Relaxed structures from a DFT study of these cases:
- (cyclopentadienyl)tris(dimethylamido)hafnium adsorbed on a full inhibitor layer of acetic acid (bound by AcOH → C2H3O2* + ½ H2; 7.6 per nm²), less one molecule per cell, on bare Ru(0001)
- (cyclopentadienyl)tris(dimethylamido)hafnium adsorbed on a full inhibitor layer of acetic acid (bound by AcOH → C2H3O2* + ½ H2; 7.6 per nm²) on bare Ru(0001)
- the reaction HfCp(NMe2)3 → C11H22HfN3* + H* (by C-H scission; HfCp(NMe2)3 = (cyclopentadienyl)tris(dimethylamido)hafnium) at a full inhibitor layer of acetic acid (bound by AcOH → C2H3O2* + ½ H2; 7.6 per nm²), less one molecule per cell, on bare Ru(0001)
- the reaction [C2H3O2]* + HfCp(NMe2)3 → NMe2* + [C2H3O2]Hf(C5H5)(NMe2)2* (HfCp(NMe2)3 = (cyclopentadienyl)tris(dimethylamido)hafnium) at a full inhibitor layer of acetic acid (bound by AcOH → C2H3O2* + ½ H2; 7.6 per nm²), less one molecule per cell, on bare Ru(0001)
- the reaction HfCp(NMe2)3 → Hf(C5H5)(NMe2)2* + NMe2* (HfCp(NMe2)3 = (cyclopentadienyl)tris(dimethylamido)hafnium) at a full inhibitor layer of acetic acid (bound by AcOH → C2H3O2* + ½ H2; 7.6 per nm²), less one molecule per cell, on bare Ru(0001)
- the reaction HfCp(NMe2)3 → C11H22HfN3* + H* (by C-H scission; HfCp(NMe2)3 = (cyclopentadienyl)tris(dimethylamido)hafnium) at a full inhibitor layer of acetic acid (bound by AcOH → C2H3O2* + ½ H2; 7.6 per nm²) on bare Ru(0001)
- the reaction [C2H3O2]* + HfCp(NMe2)3 → NMe2* + [C2H3O2]Hf(C5H5)(NMe2)2* (HfCp(NMe2)3 = (cyclopentadienyl)tris(dimethylamido)hafnium) at a full inhibitor layer of acetic acid (bound by AcOH → C2H3O2* + ½ H2; 7.6 per nm²) on bare Ru(0001)
- the reaction HfCp(NMe2)3 → Hf(C5H5)(NMe2)2* + NMe2* (HfCp(NMe2)3 = (cyclopentadienyl)tris(dimethylamido)hafnium) at a full inhibitor layer of acetic acid (bound by AcOH → C2H3O2* + ½ H2; 7.6 per nm²) on bare Ru(0001)

They can include metastable forms and reference structures, such as a clean host or a free molecule. Learned potentials proposed many of the starting structures, and made any amorphous part.

A slab (C35H59HfN3O24Ru100), relaxed in r2SCAN+rVV10 with the first 50 atoms held:
222
Lattice="13.485 0 0 -6.7425 11.6784 0 0 0 32.5" pbc="T T F"
Ru 0 1.557 6
Ru 2.697 1.557 6
Ru 5.394 1.557 6
Ru 8.091 1.557 6
Ru 10.788 1.557 6
Ru -1.349 3.893 6
Ru 1.348 3.893 6
Ru 4.045 3.893 6
Ru 6.742 3.893 6
Ru 9.439 3.893 6
Ru -2.697 6.229 6
Ru 0 6.229 6
Ru 2.697 6.229 6
Ru 5.394 6.229 6
Ru 8.091 6.229 6
Ru -4.046 8.564 6
Ru -1.349 8.564 6
Ru 1.348 8.564 6
Ru 4.045 8.564 6
Ru 6.742 8.564 6
Ru -5.394 10.9 6
Ru -2.697 10.9 6
Ru 0 10.9 6
Ru 2.697 10.9 6
Ru 5.394 10.9 6
Ru 1.348 0.779 8.126
Ru 4.045 0.779 8.126
Ru 6.742 0.779 8.126
Ru 9.439 0.779 8.126
Ru 12.136 0.779 8.126
Ru 0 3.114 8.126
Ru 2.697 3.114 8.126
Ru 5.394 3.114 8.126
Ru 8.091 3.114 8.126
Ru 10.788 3.114 8.126
Ru -1.349 5.45 8.126
Ru 1.348 5.45 8.126
Ru 4.045 5.45 8.126
Ru 6.742 5.45 8.126
Ru 9.439 5.45 8.126
Ru -2.697 7.786 8.126
Ru 0 7.786 8.126
Ru 2.697 7.786 8.126
Ru 5.394 7.786 8.126
Ru 8.091 7.786 8.126
Ru -4.046 10.121 8.126
Ru -1.349 10.121 8.126
Ru 1.348 10.121 8.126
Ru 4.045 10.121 8.126
Ru 6.742 10.121 8.126
Ru 0.004 1.562 10.248
Ru 4.05 3.888 10.248
Ru 2.688 6.223 10.242
Ru 5.388 6.223 10.247
Ru 1.349 8.565 10.249
Ru 4.044 8.57 10.242
Ru 6.748 8.566 10.249
Ru 5.399 10.907 10.25
Ru 2.701 1.553 10.255
Ru 5.401 1.555 10.26
Ru 8.09 1.556 10.258
Ru 10.792 1.562 10.26
Ru -1.348 3.893 10.257
Ru 1.351 3.896 10.254
Ru 6.747 3.893 10.262
Ru 9.442 3.887 10.267
Ru -2.704 6.229 10.251
Ru -0.004 6.23 10.252
Ru 8.092 6.222 10.253
Ru -4.044 8.559 10.253
Ru -1.35 8.567 10.256
Ru -5.402 10.896 10.259
Ru -2.696 10.898 10.26
Ru -0.005 10.9 10.259
Ru 2.697 10.905 10.255
Ru 5.392 7.782 12.233
Ru 1.353 0.75 12.287
Ru 4.074 0.792 12.297
Ru 6.776 0.751 12.305
Ru 9.485 0.795 12.306
Ru 12.143 0.779 12.288
Ru 0.038 3.114 12.295
Ru 2.68 3.12 12.29
Ru 5.395 3.09 12.296
Ru 8.098 3.123 12.305
Ru 10.823 3.14 12.31
Ru -1.37 5.447 12.283
Ru 4.038 5.445 12.271
Ru 9.4 5.442 12.308
Ru 1.335 5.482 12.295
Ru 6.684 5.473 12.303
Ru -2.693 7.796 12.296
Ru 0.023 7.775 12.287
Ru 2.733 7.801 12.277
Ru 8.083 7.786 12.28
Ru -4.065 10.144 12.298
Ru -1.367 10.095 12.307
Ru 1.337 10.134 12.288
Ru 4.045 10.104 12.279
Ru 6.725 10.076 12.303
O 1.4 0.577 14.346
O 12.021 0.754 14.333
O -1.454 5.338 14.336
O 4.109 5.462 14.321
O 0.178 7.646 14.344
O 7.948 7.85 14.329
O -2.633 7.955 14.346
O 1.28 10.264 14.35
O 6.961 0.558 14.372
O 9.776 0.847 14.375
O 4.225 0.94 14.365
O 5.338 2.888 14.363
O 0.263 3.102 14.357
O 2.504 3.143 14.357
O 8.125 3.31 14.357
O 11.01 3.345 14.398
O 9.138 5.318 14.369
O 6.343 5.615 14.41
O 1.296 5.704 14.364
O 3.001 7.926 14.354
O 6.646 9.68 14.389
O -1.485 9.889 14.371
O 4.016 9.919 14.352
O -4.171 10.35 14.383
C 10.912 0.827 14.926
C 4.841 1.88 14.933
C 1.384 3.109 14.932
C -1.94 4.348 14.943
C 8.544 4.353 14.93
C 5.202 5.494 14.94
C 0.792 6.712 14.925
C 7.259 8.713 14.927
C -2.088 8.93 14.93
C 3.541 8.91 14.931
C -4.745 11.323 14.944
C 0.783 11.263 14.937
C 10.964 0.88 16.425
C 5.007 1.788 16.425
C 1.38 3.112 16.434
C -1.877 4.419 16.441
C 8.337 4.425 16.416
C 5.101 5.353 16.433
C 0.921 6.826 16.418
C 7.126 8.526 16.412
C 3.656 8.848 16.429
C -2.153 8.929 16.429
C 0.879 11.266 16.434
C -4.741 11.39 16.444
H 5.117 4.284 16.64
H 6.355 7.776 16.591
H 2.736 0.455 16.749
H 4.978 0.747 16.738
H 11.883 1.371 16.739
H 5.959 2.235 16.708
H 7.374 3.986 16.662
H -0.835 4.493 16.742
H 0.942 7.876 16.701
H 1.911 11.078 16.72
H 1.021 0.036 16.793
H 7.304 0.538 16.847
H 10.09 1.396 16.82
H 0.498 2.601 16.813
H 2.279 2.642 16.82
H 1.369 4.149 16.773
H -2.392 5.325 16.766
H 8.388 5.456 16.76
H 4.147 5.742 16.784
H 1.826 6.326 16.758
H 3.807 7.82 16.752
H 8.061 8.135 16.812
H -1.344 8.306 16.817
H -3.097 8.492 16.751
H 4.476 9.474 16.77
H -2.047 9.939 16.82
H 0.261 10.458 16.832
H 4.234 11.539 16.814
H 4.204 2.33 16.928
H 11.166 3.544 16.908
H 9.103 3.84 16.925
H 0.056 6.361 16.894
H 2.727 9.202 16.875
H 6.84 9.449 16.911
H -4.471 10.434 16.883
H 5.938 5.812 16.956
H 8.173 2.074 18.239
H -3.785 6.881 18.178
H 5.242 4.12 18.871
H 8.054 8.485 19.029
H 6.659 2.383 19.091
H 10.063 5.428 19.109
C 7.723 2.202 19.234
H 10.291 2.886 19.191
C -3.71 6.477 19.199
H 5.386 6.745 19.367
H -2.888 7.016 19.697
H 7.838 1.24 19.757
C 5.327 4.573 19.847
N 8.527 6.623 19.922
N 8.354 3.277 19.964
C 8.164 8.021 20.019
C 5.393 5.96 20.108
C 9.762 2.964 20.155
H 7.225 8.151 20.558
H -4.549 8.596 20.555
H 9.889 2 20.671
H 10.259 3.73 20.754
Hf 7.653 5.008 20.816
C 5.396 3.887 21.085
H 5.385 2.816 21.218
C 5.515 6.133 21.506
H 5.601 7.074 22.03
C 5.512 4.851 22.111
H -3.876 6.882 22.451
N 8.723 4.989 22.555
H 8.036 3.047 22.979
H 5.598 4.649 23.168
C 9.5 6.052 23.151
C 8.614 3.852 23.444
H -2.978 5.705 23.428
H 9.604 3.441 23.692
H 9.033 6.44 24.071
H 8.123 4.112 24.396

A slab (C35H59HfN3O24Ru100), relaxed in r2SCAN+rVV10 with the first 50 atoms held:
222
Lattice="13.485 0 0 -6.7425 11.6784 0 0 0 32.5" pbc="T T F"
Ru 0 1.557 6
Ru 2.697 1.557 6
Ru 5.394 1.557 6
Ru 8.091 1.557 6
Ru 10.788 1.557 6
Ru -1.349 3.893 6
Ru 1.348 3.893 6
Ru 4.045 3.893 6
Ru 6.742 3.893 6
Ru 9.439 3.893 6
Ru -2.697 6.229 6
Ru 0 6.229 6
Ru 2.697 6.229 6
Ru 5.394 6.229 6
Ru 8.091 6.229 6
Ru -4.046 8.564 6
Ru -1.349 8.564 6
Ru 1.348 8.564 6
Ru 4.045 8.564 6
Ru 6.742 8.564 6
Ru -5.394 10.9 6
Ru -2.697 10.9 6
Ru 0 10.9 6
Ru 2.697 10.9 6
Ru 5.394 10.9 6
Ru 1.348 0.779 8.126
Ru 4.045 0.779 8.126
Ru 6.742 0.779 8.126
Ru 9.439 0.779 8.126
Ru 12.136 0.779 8.126
Ru 0 3.114 8.126
Ru 2.697 3.114 8.126
Ru 5.394 3.114 8.126
Ru 8.091 3.114 8.126
Ru 10.788 3.114 8.126
Ru -1.349 5.45 8.126
Ru 1.348 5.45 8.126
Ru 4.045 5.45 8.126
Ru 6.742 5.45 8.126
Ru 9.439 5.45 8.126
Ru -2.697 7.786 8.126
Ru 0 7.786 8.126
Ru 2.697 7.786 8.126
Ru 5.394 7.786 8.126
Ru 8.091 7.786 8.126
Ru -4.046 10.121 8.126
Ru -1.349 10.121 8.126
Ru 1.348 10.121 8.126
Ru 4.045 10.121 8.126
Ru 6.742 10.121 8.126
Ru 0.004 1.562 10.246
Ru 4.05 3.889 10.249
Ru 2.687 6.223 10.242
Ru 5.388 6.223 10.246
Ru 1.349 8.565 10.25
Ru 4.044 8.569 10.241
Ru 6.748 8.566 10.249
Ru 5.399 10.908 10.247
Ru 2.702 1.552 10.255
Ru 5.4 1.555 10.26
Ru 8.088 1.555 10.255
Ru 10.792 1.561 10.258
Ru -1.348 3.893 10.255
Ru 1.352 3.896 10.253
Ru 6.747 3.894 10.258
Ru 9.443 3.887 10.265
Ru -2.704 6.229 10.25
Ru -0.004 6.23 10.251
Ru 8.092 6.222 10.252
Ru -4.044 8.558 10.253
Ru -1.35 8.567 10.256
Ru -5.402 10.896 10.257
Ru -2.696 10.898 10.259
Ru -0.005 10.9 10.259
Ru 2.696 10.904 10.253
Ru 5.392 7.782 12.231
Ru 1.353 0.75 12.285
Ru 4.075 0.793 12.298
Ru 6.777 0.751 12.306
Ru 9.484 0.794 12.301
Ru 12.143 0.779 12.284
Ru 0.037 3.113 12.29
Ru 2.679 3.119 12.29
Ru 5.395 3.09 12.294
Ru 8.098 3.122 12.297
Ru 10.822 3.141 12.308
Ru -1.371 5.446 12.282
Ru 4.037 5.445 12.272
Ru 9.399 5.442 12.305
Ru 1.335 5.481 12.292
Ru 6.684 5.471 12.3
Ru -2.694 7.795 12.295
Ru 0.022 7.774 12.288
Ru 2.734 7.801 12.278
Ru 8.08 7.786 12.282
Ru -4.065 10.144 12.295
Ru -1.368 10.094 12.306
Ru 1.339 10.135 12.287
Ru 4.046 10.103 12.275
Ru 6.725 10.078 12.299
O 1.398 0.575 14.344
O 12.016 0.752 14.328
O 8.132 3.301 14.344
O -1.452 5.336 14.336
O 4.117 5.464 14.326
O 0.179 7.64 14.347
O 7.939 7.858 14.338
O -2.634 7.953 14.347
O 4.013 9.923 14.346
O 6.945 0.554 14.376
O 9.77 0.844 14.366
O 4.22 0.948 14.369
O 5.337 2.894 14.358
O 0.256 3.096 14.351
O 2.497 3.143 14.36
O 11.011 3.343 14.398
O 9.14 5.312 14.37
O 6.352 5.603 14.404
O 1.297 5.697 14.36
O 2.999 7.931 14.361
O 6.647 9.696 14.381
O -1.487 9.886 14.369
O 1.272 10.264 14.352
O -4.168 10.351 14.379
C 10.906 0.823 14.917
C 4.825 1.898 14.936
C 1.374 3.099 14.932
C -1.937 4.345 14.943
C 8.553 4.34 14.923
C 5.213 5.499 14.94
C 0.792 6.704 14.925
C 7.253 8.729 14.928
C -2.087 8.927 14.931
C 3.524 8.925 14.933
C 0.743 11.246 14.942
C -4.747 11.32 14.942
C 10.949 0.881 16.415
C 4.951 1.845 16.432
C 1.361 3.084 16.433
C -1.874 4.417 16.442
C 8.35 4.384 16.409
C 5.118 5.411 16.439
C 0.919 6.807 16.419
C 7.104 8.558 16.414
C -2.135 8.924 16.431
C 3.598 8.913 16.434
C 0.791 11.218 16.442
C -4.748 11.377 16.442
H 7.375 3.961 16.634
H 6.322 7.817 16.587
H 11.914 1.262 16.743
H 5.93 2.221 16.725
H 5.045 4.357 16.7
H -0.835 4.532 16.741
H 1.015 7.852 16.703
H 1.01 0.009 16.792
H 2.716 0.45 16.757
H 4.822 0.826 16.79
H 10.141 1.513 16.783
H 2.218 2.542 16.818
H 0.442 2.632 16.8
H 1.424 4.113 16.789
H -2.422 5.301 16.77
H 8.426 5.403 16.782
H 4.207 5.898 16.782
H 1.784 6.244 16.764
H 3.595 7.895 16.814
H 8.029 8.168 16.838
H -3.047 8.435 16.769
H -1.284 8.35 16.804
H 2.722 9.427 16.831
H 4.489 9.44 16.766
H -2.07 9.939 16.82
H 0.494 10.231 16.796
H 1.818 11.405 16.755
H 4.075 11.554 16.819
H 6.896 0.298 16.88
H 4.192 2.478 16.892
H 11.202 3.528 16.911
H 9.102 3.768 16.902
H 5.994 5.827 16.929
H 0.018 6.407 16.889
H 6.815 9.487 16.898
H -4.467 10.423 16.875
H -3.828 6.674 18.178
H 8.273 1.999 18.366
H 7.245 6.719 18.703
H 6.457 3.931 18.755
H 11.982 2.471 18.924
H 10.464 1.611 19.202
C -3.634 6.498 19.247
C 7.798 2.239 19.306
H -2.712 5.918 19.322
C 6.832 3.253 19.506
C 11.264 2.159 19.697
H -3.459 7.483 19.706
C 7.528 6.571 19.756
N 8.749 5.806 19.882
H 7.634 7.572 20.201
H -0.933 4.407 20.272
H 6.694 6.077 20.26
H 11.799 1.46 20.359
N 10.754 3.296 20.428
C 8.027 1.602 20.55
H 8.721 0.794 20.731
Hf 8.873 4 20.821
C 6.474 3.249 20.874
C -1.623 4.018 21.037
H 5.766 3.911 21.351
C 7.212 2.225 21.519
H -1.98 4.862 21.631
H -1.035 3.364 21.699
H 8.684 6.675 22.476
H 7.163 1.977 22.568
N 9.064 4.636 22.755
C 8.88 5.968 23.283
H 9.531 2.689 23.407
C 9.356 3.691 23.811
H 9.776 6.313 23.824
H 8.042 6.019 23.996
H 10.262 3.978 24.367
H 8.537 3.619 24.545

A slab (C24H36O24Ru100), relaxed in r2SCAN+rVV10 with the first 50 atoms held:
184
Lattice="13.485 0 0 -6.7425 11.6784 0 0 0 25" pbc="T T F"
Ru 0 1.557 6
Ru 2.697 1.557 6
Ru 5.394 1.557 6
Ru 8.091 1.557 6
Ru 10.788 1.557 6
Ru -1.349 3.893 6
Ru 1.348 3.893 6
Ru 4.045 3.893 6
Ru 6.742 3.893 6
Ru 9.439 3.893 6
Ru -2.697 6.229 6
Ru 0 6.229 6
Ru 2.697 6.229 6
Ru 5.394 6.229 6
Ru 8.091 6.229 6
Ru -4.046 8.564 6
Ru -1.349 8.564 6
Ru 1.348 8.564 6
Ru 4.045 8.564 6
Ru 6.742 8.564 6
Ru -5.394 10.9 6
Ru -2.697 10.9 6
Ru 0 10.9 6
Ru 2.697 10.9 6
Ru 5.394 10.9 6
Ru 1.348 0.779 8.126
Ru 4.045 0.779 8.126
Ru 6.742 0.779 8.126
Ru 9.439 0.779 8.126
Ru 12.136 0.779 8.126
Ru 0 3.114 8.126
Ru 2.697 3.114 8.126
Ru 5.394 3.114 8.126
Ru 8.091 3.114 8.126
Ru 10.788 3.114 8.126
Ru -1.349 5.45 8.126
Ru 1.348 5.45 8.126
Ru 4.045 5.45 8.126
Ru 6.742 5.45 8.126
Ru 9.439 5.45 8.126
Ru -2.697 7.786 8.126
Ru 0 7.786 8.126
Ru 2.697 7.786 8.126
Ru 5.394 7.786 8.126
Ru 8.091 7.786 8.126
Ru -4.046 10.121 8.126
Ru -1.349 10.121 8.126
Ru 1.348 10.121 8.126
Ru 4.045 10.121 8.126
Ru 6.742 10.121 8.126
Ru 0.003 1.562 10.247
Ru 4.05 3.889 10.247
Ru -2.704 6.229 10.25
Ru 2.687 6.223 10.241
Ru 5.389 6.223 10.246
Ru 1.349 8.566 10.249
Ru 4.044 8.569 10.241
Ru 6.747 8.566 10.249
Ru 5.399 10.908 10.249
Ru 2.701 1.552 10.254
Ru 5.4 1.555 10.257
Ru 8.089 1.556 10.254
Ru 10.792 1.561 10.259
Ru -1.348 3.893 10.255
Ru 1.351 3.896 10.252
Ru 6.747 3.894 10.259
Ru 9.442 3.887 10.265
Ru -0.004 6.23 10.251
Ru 8.092 6.221 10.252
Ru -4.045 8.558 10.253
Ru -1.35 8.567 10.255
Ru -5.402 10.895 10.258
Ru -2.696 10.897 10.258
Ru -0.005 10.898 10.258
Ru 2.696 10.904 10.255
Ru 5.392 7.782 12.231
Ru 1.353 0.75 12.284
Ru 4.075 0.792 12.295
Ru 6.777 0.751 12.298
Ru 9.486 0.795 12.302
Ru 12.143 0.779 12.289
Ru 0.038 3.114 12.292
Ru 2.68 3.119 12.287
Ru 5.395 3.09 12.293
Ru 8.098 3.123 12.299
Ru 10.823 3.141 12.308
Ru -1.371 5.447 12.282
Ru 4.038 5.445 12.271
Ru 9.398 5.441 12.306
Ru 1.335 5.481 12.292
Ru 6.683 5.471 12.304
Ru -2.694 7.796 12.294
Ru 0.022 7.775 12.285
Ru 2.733 7.801 12.275
Ru 8.08 7.786 12.282
Ru -4.065 10.144 12.296
Ru -1.367 10.094 12.306
Ru 1.338 10.134 12.291
Ru 4.046 10.104 12.278
Ru 6.725 10.076 12.303
O 1.401 0.579 14.342
O 12.016 0.754 14.337
O 8.131 3.302 14.35
O -1.451 5.336 14.337
O 4.113 5.458 14.323
O 0.18 7.644 14.341
O 7.947 7.852 14.336
O -2.632 7.953 14.345
O 6.959 0.571 14.357
O 9.771 0.847 14.368
O 4.228 0.94 14.363
O 5.341 2.887 14.359
O 0.265 3.101 14.354
O 2.506 3.143 14.354
O 11.014 3.342 14.396
O 9.141 5.312 14.371
O 6.347 5.599 14.412
O 1.298 5.701 14.361
O 3 7.926 14.352
O 6.655 9.689 14.388
O -1.483 9.887 14.372
O 4.021 9.915 14.351
O 1.283 10.279 14.363
O -4.166 10.354 14.382
C 10.904 0.822 14.925
C 4.846 1.88 14.932
C 1.386 3.107 14.93
C -1.933 4.344 14.943
C 8.559 4.338 14.928
C 5.206 5.484 14.943
C 0.795 6.71 14.923
C 7.27 8.726 14.933
C -2.083 8.926 14.93
C 3.549 8.904 14.929
C -4.741 11.327 14.941
C 0.789 11.288 14.936
C 10.939 0.861 16.425
C 5.014 1.789 16.422
C 1.382 3.109 16.431
C -1.863 4.406 16.441
C 8.378 4.378 16.418
C 5.105 5.359 16.438
C 0.924 6.824 16.415
C 7.151 8.563 16.423
C 3.681 8.832 16.425
C -2.127 8.915 16.43
C 0.876 11.332 16.434
C -4.735 11.399 16.44
H 6.409 7.788 16.616
H 2.708 0.498 16.743
H 4.955 0.751 16.742
H 5.979 2.209 16.7
H 7.372 4.044 16.655
H 5.164 4.3 16.682
H -0.823 4.516 16.734
H 3.854 7.805 16.737
H 0.978 7.874 16.694
H 1.016 0.005 16.791
H 7.52 0.674 16.792
H 11.884 1.284 16.761
H 10.096 1.432 16.809
H 0.506 2.586 16.809
H 2.287 2.652 16.818
H 1.355 4.145 16.771
H -2.407 5.289 16.78
H 8.549 5.381 16.803
H 4.136 5.72 16.776
H 1.812 6.298 16.76
H 8.099 8.219 16.833
H -3.001 8.364 16.773
H -1.233 8.409 16.799
H 4.492 9.47 16.764
H -2.136 9.932 16.819
H 1.827 10.922 16.76
H 4.121 11.52 16.805
H 4.233 2.361 16.925
H 11.215 3.512 16.903
H 9.074 3.681 16.884
H 0.042 6.391 16.89
H 2.75 9.161 16.886
H 6.829 9.482 16.902
H -4.425 10.457 16.882
H 0.073 10.721 16.852
H 5.917 5.867 16.951

A slab (C33H56HfN3O22Ru100), relaxed in r2SCAN+rVV10 with the first 50 atoms held:
215
Lattice="13.485 0 0 -6.7425 11.6784 0 0 0 30" pbc="T T F"
Ru 0 1.557 6
Ru 2.697 1.557 6
Ru 5.394 1.557 6
Ru 8.091 1.557 6
Ru 10.788 1.557 6
Ru -1.349 3.893 6
Ru 1.348 3.893 6
Ru 4.045 3.893 6
Ru 6.742 3.893 6
Ru 9.439 3.893 6
Ru -2.697 6.229 6
Ru 0 6.229 6
Ru 2.697 6.229 6
Ru 5.394 6.229 6
Ru 8.091 6.229 6
Ru -4.046 8.564 6
Ru -1.349 8.564 6
Ru 1.348 8.564 6
Ru 4.045 8.564 6
Ru 6.742 8.564 6
Ru -5.394 10.9 6
Ru -2.697 10.9 6
Ru 0 10.9 6
Ru 2.697 10.9 6
Ru 5.394 10.9 6
Ru 1.348 0.779 8.126
Ru 4.045 0.779 8.126
Ru 6.742 0.779 8.126
Ru 9.439 0.779 8.126
Ru 12.136 0.779 8.126
Ru 0 3.114 8.126
Ru 2.697 3.114 8.126
Ru 5.394 3.114 8.126
Ru 8.091 3.114 8.126
Ru 10.788 3.114 8.126
Ru -1.349 5.45 8.126
Ru 1.348 5.45 8.126
Ru 4.045 5.45 8.126
Ru 6.742 5.45 8.126
Ru 9.439 5.45 8.126
Ru -2.697 7.786 8.126
Ru 0 7.786 8.126
Ru 2.697 7.786 8.126
Ru 5.394 7.786 8.126
Ru 8.091 7.786 8.126
Ru -4.046 10.121 8.126
Ru -1.349 10.121 8.126
Ru 1.348 10.121 8.126
Ru 4.045 10.121 8.126
Ru 6.742 10.121 8.126
Ru 0.004 1.562 10.248
Ru 2.689 6.225 10.249
Ru 5.388 6.226 10.247
Ru -4.046 8.557 10.247
Ru 4.048 8.565 10.243
Ru 6.746 8.563 10.244
Ru -5.395 10.899 10.244
Ru 5.396 10.907 10.242
Ru 2.703 1.553 10.258
Ru 5.399 1.553 10.262
Ru 8.09 1.555 10.26
Ru 10.79 1.56 10.262
Ru -1.349 3.892 10.258
Ru 1.351 3.897 10.256
Ru 4.052 3.89 10.251
Ru 6.747 3.896 10.261
Ru 9.439 3.889 10.268
Ru -2.704 6.228 10.25
Ru -0.003 6.23 10.254
Ru 8.087 6.227 10.255
Ru -1.351 8.566 10.258
Ru 1.351 8.567 10.253
Ru -2.699 10.896 10.261
Ru -0.004 10.898 10.263
Ru 2.699 10.902 10.26
Ru 5.429 7.802 12.246
Ru 1.35 0.739 12.286
Ru 6.772 0.748 12.307
Ru 4.066 0.785 12.308
Ru 9.484 0.789 12.31
Ru 12.141 0.774 12.288
Ru 0.036 3.11 12.295
Ru 2.678 3.122 12.29
Ru 5.394 3.085 12.297
Ru 8.097 3.124 12.304
Ru 10.818 3.14 12.311
Ru -1.372 5.445 12.282
Ru 4.046 5.45 12.281
Ru 1.337 5.482 12.302
Ru 6.689 5.49 12.315
Ru 9.394 5.452 12.309
Ru -2.707 7.79 12.294
Ru 0.022 7.775 12.289
Ru 2.738 7.806 12.287
Ru 8.065 7.796 12.271
Ru -4.098 10.115 12.294
Ru -1.379 10.092 12.31
Ru 1.341 10.133 12.3
Ru 4.075 10.091 12.291
Ru 6.729 10.088 12.251
O 12.012 0.735 14.346
O -1.452 5.33 14.334
O 4.142 5.474 14.332
O 0.162 7.642 14.341
O 1.333 0.492 14.354
O 6.928 0.549 14.366
O 9.766 0.818 14.379
O 4.185 0.94 14.388
O 5.315 2.885 14.351
O 0.256 3.072 14.361
O 2.494 3.128 14.353
O 8.136 3.315 14.352
O 11.01 3.338 14.404
O 9.126 5.338 14.384
O 6.375 5.648 14.415
O 1.29 5.704 14.376
O -2.673 7.935 14.351
O 2.991 7.946 14.367
O 4.18 9.843 14.373
O -1.547 9.882 14.373
O -4.395 10.173 14.376
O 1.279 10.269 14.375
C 10.899 0.794 14.935
C 4.774 1.909 14.941
C 1.378 3.052 14.933
C -1.914 4.331 14.943
C 8.556 4.349 14.934
C 0.768 6.707 14.931
C -2.126 8.91 14.935
C 3.623 8.866 14.948
C -4.947 11.157 14.942
C 0.725 11.247 14.946
C 5.232 5.551 14.953
C 10.928 0.813 16.437
C 4.858 1.929 16.44
C 1.4 2.939 16.43
C -1.782 4.38 16.438
C 8.39 4.377 16.426
C 0.85 6.825 16.426
C 3.772 8.788 16.442
C -2.165 8.926 16.435
C -5.089 11.111 16.435
C 0.684 11.255 16.447
C 5.154 5.572 16.453
H 5.904 2.041 16.726
H 2.176 2.238 16.727
H 7.489 3.831 16.694
H -0.734 4.529 16.685
H 1.119 7.849 16.682
H 4.798 9.031 16.72
H -6.031 11.575 16.727
H 7.904 0.486 16.813
H 11.893 1.175 16.786
H 10.12 1.437 16.818
H 0.436 2.606 16.805
H 4.307 2.79 16.819
H -2.339 5.243 16.807
H 8.34 5.405 16.778
H 4.112 5.559 16.768
H 1.582 6.131 16.834
H 5.661 6.453 16.847
H 3.509 7.802 16.811
H -2.759 8.097 16.813
H -1.146 8.854 16.819
H -2.583 9.873 16.774
H -5.023 10.09 16.799
H -0.358 11.263 16.768
H 4.039 11.474 16.803
H 2.467 0.007 16.884
H 4.457 1.013 16.868
H 11.345 3.469 16.909
H 1.645 3.914 16.857
H 9.237 3.875 16.893
H 5.663 4.698 16.856
H -0.132 6.62 16.855
H 3.115 9.527 16.905
H 1.18 10.378 16.856
H 8.128 7.859 17.353
C 7.514 7.833 18.245
H 6.622 9.879 18.295
H -3.492 6.454 18.457
H -2.722 11.346 18.648
C 6.712 8.897 18.736
H -1.821 6.784 18.921
H 7.833 5.771 19.03
C 7.351 6.732 19.119
H 1.751 0.54 19.2
C -2.814 6.504 19.308
H -2.172 9.858 19.438
C -2.76 10.765 19.583
H -2.718 5.489 19.728
C 6.064 8.45 19.91
N -4.114 10.437 19.959
C 6.461 7.111 20.144
C -4.918 11.631 20.129
N -3.276 7.454 20.293
Hf -4.944 8.625 20.397
H -5.935 11.378 20.445
H -2.266 11.381 20.352
H 5.397 9.033 20.529
H 2.248 0.615 20.9
H 6.146 6.483 20.962
H -1.333 7.854 21.032
C -2.326 7.54 21.389
H -2.2 6.57 21.893
H -2.652 8.261 22.141
N 8.094 8.96 22.379
H -3.784 10.321 22.529
H 6.373 7.785 22.695
C 7.051 8.44 23.238
C -4.554 9.864 23.153
H -5.152 10.674 23.597
H 6.454 9.254 23.679
H -4.055 9.342 23.984
H 7.469 7.865 24.078
